Relaxed surfaces of Sm2Ge2O7 (Fd-3m)

Miller indices refer to the conventional cell with roughly a = 10.1 Å. A slab's termination, or an adsorbate's site, needn't be the most stable one. Unless it was free, the lattice is the bulk crystal's, which may come from another functional.

A (211) slab (20 Ge, 70 O and 20 Sm atoms), relaxed in r2SCAN:
110
Lattice="7.1166 0 0 0 17.4321 0 0 0 25.732" pbc="T T F"
O 0.53 8.787 7.497
O 3.087 9.595 7.741
Sm 4.236 3.258 8.046
O 6.865 5.67 8.042
Sm 5.808 7.636 8.036
O 5.395 1.177 8.121
O 3.489 5.295 8.09
O 5.296 11.662 8.128
Ge 3.746 11.054 8.248
O 5.328 15.511 8.445
O 2.393 2.161 8.559
O 1.805 15.412 8.573
Ge 1.652 8.636 8.794
Sm 1.732 0.125 9.002
Ge 5.319 17.167 9.026
O 3.023 7.657 9.453
O 3.073 12.126 9.474
Sm 0.051 14.463 9.6
O 0.386 7.584 9.734
O 0.387 12.225 9.657
Ge 6.953 5.642 9.83
Ge 3.463 5.862 9.777
O 5.211 6.414 9.776
Sm 3.493 14.608 9.79
O 3.831 17.066 10.032
O 6.799 17.068 10.044
O 6.608 3.779 10.103
O 3.993 3.759 10.214
O 1.711 9.804 10.242
O 1.707 5.256 10.34
O 5.28 9.446 10.413
Sm 5.544 11.613 10.649
Sm 1.724 2.958 10.689
Ge 1.702 11.686 10.789
O 5.334 13.848 10.756
Ge 5.324 2.962 11.174
O 1.841 13.565 11.248
O 1.763 0.435 11.312
O 6.705 1.83 11.646
Sm 7.016 8.625 11.643
Sm 3.505 8.696 11.565
O 6.728 6.06 11.685
O 3.721 6.17 11.678
O 3.949 1.811 11.774
Ge 7.108 0.003 11.949
O 3.156 11.209 11.911
Ge 3.537 0.02 12.029
O 0.355 11.145 12.014
O 0.37 15.567 12.058
O 3.201 15.582 12.051
O 5.338 16.977 12.505
O 5.267 3.897 12.705
O 1.729 3.535 12.878
Sm 1.696 5.811 12.866
Ge 5.233 5.811 12.866
O 1.729 8.086 12.854
Ge 1.783 14.527 12.866
Sm 5.386 14.527 12.866
O 5.267 7.724 13.027
O 5.338 12.077 13.227
O 0.355 0.477 13.718
Ge 3.537 11.601 13.703
O 0.37 13.486 13.674
O 3.201 13.471 13.681
O 3.156 0.412 13.821
Ge 7.108 11.618 13.783
O 6.728 5.561 14.047
O 3.949 9.81 13.958
Sm 7.016 2.996 14.089
O 3.721 5.452 14.054
O 6.705 9.792 14.086
Sm 3.505 2.925 14.167
O 1.763 11.186 14.42
O 1.841 15.489 14.484
Ge 5.324 8.659 14.558
Ge 1.702 17.367 14.943
Sm 1.724 8.663 15.043
O 5.334 15.206 14.976
Sm 5.544 0.009 15.083
O 5.28 2.175 15.319
O 1.707 6.366 15.392
O 1.711 1.817 15.49
O 3.993 7.863 15.518
O 6.608 7.843 15.629
O 3.831 11.988 15.7
O 6.799 11.986 15.688
Ge 6.953 5.98 15.902
Sm 3.493 14.445 15.942
O 0.386 4.038 15.998
O 5.211 5.208 15.956
Ge 3.463 5.76 15.955
Sm 0.051 14.591 16.132
O 0.387 16.829 16.075
O 3.023 3.964 16.279
O 3.073 16.928 16.258
Sm 1.732 11.496 16.73
Ge 5.319 11.887 16.706
Ge 1.652 2.986 16.938
O 2.393 9.46 17.173
O 1.805 13.642 17.159
O 5.328 13.543 17.287
Ge 3.746 0.567 17.483
O 3.489 6.327 17.642
O 5.395 10.445 17.611
O 5.296 17.391 17.604
Sm 5.808 3.986 17.696
O 6.865 5.952 17.69
Sm 4.236 8.363 17.686
O 3.087 2.026 17.991
O 0.53 2.834 18.235

A (331) slab (20 Ge, 70 O and 20 Sm atoms), relaxed in r2SCAN with the first 44 atoms held:
110
Lattice="7.1166 0 0 3.5583 15.5104 0 0 0 26.8872" pbc="T T F"
O 1.779 6.44 11.311
Ge 3.558 5.714 11.482
Ge 7.117 5.714 11.482
Sm 5.337 13.47 11.482
Ge 8.896 13.47 11.482
O 5.337 4.988 11.653
O 3.196 12.328 12.123
O 7.479 12.328 12.123
O 1.779 2.539 12.23
O 5.337 2.041 12.348
Sm 3.558 0.816 12.637
Sm 7.117 0.816 12.637
O 3.92 7.264 12.573
O 6.754 7.264 12.573
Ge 5.337 8.572 12.637
Sm 8.896 8.572 12.637
O 3.92 9.879 12.7
O 6.754 9.879 12.7
O 5.337 15.102 12.925
O 8.896 14.604 13.043
O 3.196 4.815 13.15
O 7.479 4.815 13.15
O 5.337 12.155 13.62
Ge 1.779 3.674 13.791
Sm 5.337 3.674 13.791
Ge 3.558 11.429 13.791
Ge 7.117 11.429 13.791
O 8.896 10.703 13.962
O 3.196 2.532 14.432
O 7.479 2.532 14.432
O 5.337 8.254 14.539
O 1.779 7.755 14.657
Sm 3.558 6.531 14.945
Sm 7.117 6.531 14.945
O 3.196 12.978 14.882
O 7.479 12.978 14.882
Sm 5.337 14.286 14.945
Ge 8.896 14.286 14.945
O 3.92 0.083 15.009
O 6.754 0.083 15.009
O 5.337 5.306 15.234
O 1.779 4.808 15.352
O 3.92 10.529 15.459
O 6.754 10.529 15.459
O 1.779 6.091 7.474
O 3.224 11.78 7.866
O 7.451 11.78 7.866
Sm 5.337 12.982 7.852
O 7.495 14.259 8.045
O 10.297 14.259 8.045
O 5.337 3.767 8.072
Sm 3.421 4.788 8.216
Sm 7.254 4.788 8.216
Ge 8.896 12.828 8.178
O 1.779 3.267 8.502
O 3.913 8.769 8.619
O 6.762 8.769 8.619
Sm 8.896 7.769 8.983
O 5.337 0.755 9.193
O 5.337 14.936 9.221
Ge 7.217 15.478 9.335
Ge 10.574 15.478 9.335
Ge 5.337 7.908 9.365
O 3.984 6.505 9.741
O 6.691 6.505 9.741
O 5.337 12.014 9.783
O 8.896 12.431 9.962
Sm 3.564 10.641 10.108
Sm 7.111 10.641 10.108
O 0.361 1.558 10.192
O 3.198 1.558 10.192
Sm 5.337 2.86 10.224
Ge 1.779 2.853 10.343
O 3.208 4.134 10.44
O 7.467 4.134 10.44
O 8.896 9.415 10.509
O 5.337 8.975 10.802
O 7.454 14.595 10.89
O 10.337 14.595 10.89
O 5.337 2.351 15.847
Ge 3.582 1.606 16.104
Ge 7.093 1.606 16.104
Ge 5.337 9.63 16.175
Sm 8.896 9.561 16.158
O 1.779 0.927 16.276
O 8.896 13.916 16.739
O 3.889 8.463 16.797
O 6.786 8.463 16.797
O 3.241 3.173 17.051
O 7.433 3.173 17.051
O 5.337 13.696 17.078
Ge 1.779 4.208 17.218
O 3.704 5.859 17.228
O 6.971 5.859 17.228
Sm 5.337 4.194 17.317
Sm 3.551 12.324 17.449
Sm 7.124 12.324 17.449
O 5.337 10.79 17.618
O 3.978 0.752 17.7
O 6.697 0.752 17.7
O 8.896 11.059 17.721
Ge 3.654 7.323 18.132
Ge 7.021 7.323 18.132
Ge 8.896 15.007 18.188
O 8.896 7.831 18.293
Sm 5.337 15.388 18.404
O 1.779 4.832 18.787
O 7.45 14.119 18.948
O 10.341 14.119 18.948
O 5.337 7.321 18.988
